Relaxed structures: Pm-3m Ca3SnO(110) on I-42d CuAlTe2(110)

3 cells of Ca3SnO(110) on 2 of CuAlTe2(110), with [1-11] along [1-10]; the film is strained by +2.2% and +1.5% in the plane and −0.7% along its normal. The learned potential PET-MAD placed the film on the substrate, for up to three pairs of terminations. DFT then relaxed up to 6 Å on each side of the interface, with the rest of the substrate held and the rest of the film rigid, and the same atoms of each slab alone.

The interface (18 Al, 63 Ca, 18 Cu, 21 O, 21 Sn and 36 Te atoms), relaxed in r2SCAN+rVV10:
177
Lattice="4.9333 6.9338 0 -9.7455 6.9338 0 0 0 56" pbc="T T F"
Te -0.092 2.566 7.146
Te -2.498 9.5 7.146
Te -4.996 6.087 7.488
Te 2.344 6.087 7.488
Cu -0.404 0.307 8.187
Cu -2.81 7.241 8.187
Al 1.873 3.648 8.279
Al -0.533 10.582 8.279
Cu -0.842 3.397 9.44
Cu -3.248 10.33 9.44
Te -3.499 2.682 9.677
Te -1.187 5.999 9.661
Al -6.095 7.007 9.652
Al 1.245 7.007 9.652
Te -5.905 9.616 9.677
Te -3.593 12.933 9.661
Te 0.058 2.599 11.739
Cu -4.847 3.472 11.722
Te -2.348 9.533 11.739
Cu -7.253 10.406 11.722
Te -4.896 6.05 11.811
Te 2.444 6.05 11.811
Al -2.417 6.899 11.782
Al -4.823 13.833 11.782
Al -1.203 3.467 13.899
Te -8.505 6.098 13.937
Te -1.166 6.098 13.937
Cu -6.076 6.934 13.899
Cu 1.264 6.934 13.899
Te -6.083 9.503 13.861
Te 1.257 9.503 13.861
Al -3.609 10.401 13.899
Cu 0 0 16.026
Al -4.873 3.467 16.026
Al 2.467 3.467 16.026
Te -4.836 6.098 15.988
Te 2.504 6.098 15.988
Cu -2.406 6.934 16.026
Te -0.007 2.569 16.064
Te -2.413 9.503 16.064
Te -1.21 6.036 18.116
Te -3.616 12.97 18.116
Te -3.633 2.631 18.192
Cu -1.203 3.467 18.154
Al -6.076 6.934 18.154
Al 1.264 6.934 18.154
Te -6.039 9.565 18.192
Cu -3.609 10.401 18.154
Te 0.17 2.629 20.132
Al 4.863 6.944 20.204
Te -2.28 9.566 20.174
Cu -4.809 3.513 20.291
Al -2.382 6.931 20.307
Te 2.429 5.998 20.373
Te -4.872 6.071 20.394
Cu -7.131 10.333 20.407
Al -1.049 3.508 22.25
Te -8.534 6.171 22.299
Al -3.541 10.498 22.263
Te -3.519 2.69 22.393
Te -1.052 6.154 22.502
Te -5.842 9.312 22.467
Cu 1.732 7.068 22.641
Cu -5.23 6.75 23.109
Cu -3.363 5.248 23.329
Cu 4.218 7.139 23.726
Te -1.998 9.884 24.31
Te 0.146 2.577 24.384
Te 2.343 5.744 24.788
Al -5.086 4.881 24.905
Al -6.611 9.454 25.048
Te -6.894 6.815 25.325
Ca -2.774 2.034 25.385
Ca -3.163 7.321 25.726
Ca -4.353 11.848 25.852
Ca -0.421 5.348 26.98
Ca 0.917 1.358 27.285
Sn -3.787 4.384 27.275
O -1.5 7.623 27.369
Sn -5.328 9.269 27.493
Ca -2.026 10.026 27.48
Sn 3.014 6.757 27.555
O -2.99 12.021 27.62
O 0.254 3.397 27.748
Ca -6.266 6.195 28.61
Ca 0.27 8.202 28.894
Ca 1.956 3.934 29.023
Ca -1.425 2.801 29.056
Ca -2.917 7.088 29.08
Ca -4.481 11.902 29.187
Ca -4.024 4.294 30.707
O -4.685 6.62 30.693
Sn -8.77 7.822 30.695
Ca -5.492 8.917 30.701
O 1.823 8.943 30.687
Sn -0.612 5.498 30.759
Ca 2.664 6.666 30.818
Sn -2.209 10.016 30.754
O -6.281 11.296 30.814
Ca -1.477 2.58 32.395
Ca 1.791 3.736 32.395
Ca -6.35 6.047 32.395
Ca -3.081 7.203 32.395
Ca 0.188 8.358 32.395
Ca -4.685 11.825 32.395
O 0.157 3.158 34.083
Sn -3.913 4.314 34.083
Ca -0.645 5.469 34.083
Sn 2.624 6.625 34.083
Ca -8.786 7.78 34.083
O -1.447 7.781 34.083
Sn -5.518 8.936 34.083
Ca -2.249 10.092 34.083
O -3.051 12.403 34.083
Ca -1.477 2.58 35.772
Ca 1.791 3.736 35.772
Ca -6.35 6.047 35.772
Ca -3.081 7.203 35.772
Ca 0.188 8.358 35.772
Ca -4.685 11.825 35.772
Ca -3.913 4.314 37.461
Sn -0.645 5.469 37.461
O -4.716 6.625 37.461
Ca 2.624 6.625 37.461
Sn -8.786 7.78 37.461
Ca -5.518 8.936 37.461
O 1.822 8.936 37.461
Sn -2.249 10.092 37.461
O -6.32 11.247 37.461
Ca -1.477 2.58 39.149
Ca 1.791 3.736 39.149
Ca -6.35 6.047 39.149
Ca -3.081 7.203 39.149
Ca 0.188 8.358 39.149
Ca -4.685 11.825 39.149
O 0.157 3.158 40.838
Sn -3.913 4.314 40.838
Ca -0.645 5.469 40.838
Sn 2.624 6.625 40.838
Ca -8.786 7.78 40.838
O -1.447 7.781 40.838
Sn -5.518 8.936 40.838
Ca -2.249 10.092 40.838
O -3.051 12.403 40.838
Ca -1.477 2.58 42.527
Ca 1.791 3.736 42.527
Ca -6.35 6.047 42.527
Ca -3.081 7.203 42.527
Ca 0.188 8.358 42.527
Ca -4.685 11.825 42.527
Ca -3.953 4.299 44.201
Sn -0.604 5.481 44.182
O -4.713 6.627 44.17
Ca 2.585 6.611 44.201
Sn -8.745 7.792 44.182
Ca -5.557 8.922 44.201
O 1.824 8.938 44.17
Sn -2.208 10.103 44.182
O -6.318 11.249 44.17
Ca -1.399 2.607 45.737
Ca -3.003 7.23 45.737
Ca -4.607 11.852 45.737
Ca 1.884 3.771 46.122
Ca -6.258 6.082 46.122
Ca 0.28 8.393 46.122
Sn -3.833 4.345 47.53
Sn 2.704 6.656 47.53
Sn -5.437 8.967 47.53
O -0.042 3.082 47.551
Ca -0.587 5.487 47.565
O -1.646 7.705 47.551
Ca -8.729 7.798 47.565
Ca -2.191 10.11 47.565
O -3.25 12.327 47.551
Ca -1.787 2.471 48.896
Ca -3.391 7.093 48.896
Ca -4.995 11.716 48.896

The strained slab of Pm-3m Ca3SnO(110) alone (63 Ca, 21 O and 21 Sn atoms), relaxed in r2SCAN+rVV10:
105
Lattice="4.9333 6.9338 0 -9.7455 6.9338 0 0 0 36" pbc="T T F"
Ca -1.547 2.36 6.571
Ca -3.155 6.981 6.571
Ca -4.757 11.604 6.571
O 0.185 2.965 7.921
Sn -3.601 4.23 7.934
Ca -0.355 5.378 7.91
Sn 2.936 6.542 7.934
O -1.421 7.588 7.92
Ca -8.495 7.682 7.912
Sn -5.206 8.852 7.935
Ca -1.957 9.995 7.91
O -3.024 12.21 7.92
Ca 2.107 3.651 9.34
Ca -6.031 5.961 9.346
Ca 0.508 8.275 9.348
Ca -1.156 2.495 9.722
Ca -2.76 7.117 9.721
Ca -4.364 11.738 9.722
Ca -3.699 4.191 11.264
Sn -0.352 5.372 11.254
O -4.464 6.513 11.278
Ca 2.839 6.5 11.263
Sn -8.494 7.682 11.254
Ca -5.305 8.813 11.263
O 2.073 8.825 11.278
Sn -1.956 9.994 11.254
O -6.067 11.136 11.28
Ca -1.231 2.467 12.935
Ca 2.038 3.622 12.935
Ca -6.103 5.934 12.935
Ca -2.835 7.089 12.935
Ca 0.434 8.245 12.935
Ca -4.439 11.712 12.935
O 0.404 3.044 14.624
Sn -3.667 4.2 14.624
Ca -0.398 5.356 14.624
Sn 2.87 6.511 14.624
Ca -8.54 7.667 14.624
O -1.2 7.667 14.624
Sn -5.271 8.823 14.624
Ca -2.002 9.978 14.624
O -2.804 12.29 14.624
Ca -1.231 2.467 16.312
Ca 2.038 3.622 16.312
Ca -6.103 5.934 16.312
Ca -2.835 7.089 16.312
Ca 0.434 8.245 16.312
Ca -4.439 11.712 16.312
Ca -3.667 4.2 18.001
Sn -0.398 5.356 18.001
O -4.469 6.511 18.001
Ca 2.87 6.511 18.001
Sn -8.54 7.667 18.001
Ca -5.271 8.823 18.001
O 2.068 8.823 18.001
Sn -2.002 9.978 18.001
O -6.073 11.134 18.001
Ca -1.231 2.467 19.69
Ca 2.038 3.622 19.69
Ca -6.103 5.934 19.69
Ca -2.835 7.089 19.69
Ca 0.434 8.245 19.69
Ca -4.439 11.712 19.69
O 0.404 3.044 21.378
Sn -3.667 4.2 21.378
Ca -0.398 5.356 21.378
Sn 2.87 6.511 21.378
Ca -8.54 7.667 21.378
O -1.2 7.667 21.378
Sn -5.271 8.823 21.378
Ca -2.002 9.978 21.378
O -2.804 12.29 21.378
Ca -1.231 2.467 23.067
Ca 2.038 3.622 23.067
Ca -6.103 5.934 23.067
Ca -2.835 7.089 23.067
Ca 0.434 8.245 23.067
Ca -4.439 11.712 23.067
Ca -3.706 4.186 24.742
Sn -0.357 5.367 24.722
O -4.467 6.513 24.71
Ca 2.831 6.497 24.742
Sn -8.499 7.678 24.722
Ca -5.31 8.808 24.742
O 2.07 8.825 24.71
Sn -1.961 9.989 24.722
O -6.071 11.136 24.71
Ca -1.152 2.494 26.278
Ca -2.756 7.116 26.278
Ca -4.36 11.739 26.278
Ca 2.13 3.657 26.662
Ca -6.011 5.968 26.662
Ca 0.526 8.28 26.662
O 0.204 2.969 28.091
Sn -3.587 4.231 28.07
Ca -0.341 5.374 28.105
Sn 2.951 6.543 28.07
O -1.4 7.591 28.091
Ca -8.482 7.685 28.105
Sn -5.191 8.854 28.07
Ca -1.945 9.996 28.105
O -3.004 12.214 28.091
Ca -1.54 2.357 29.436
Ca -3.145 6.98 29.436
Ca -4.749 11.602 29.436
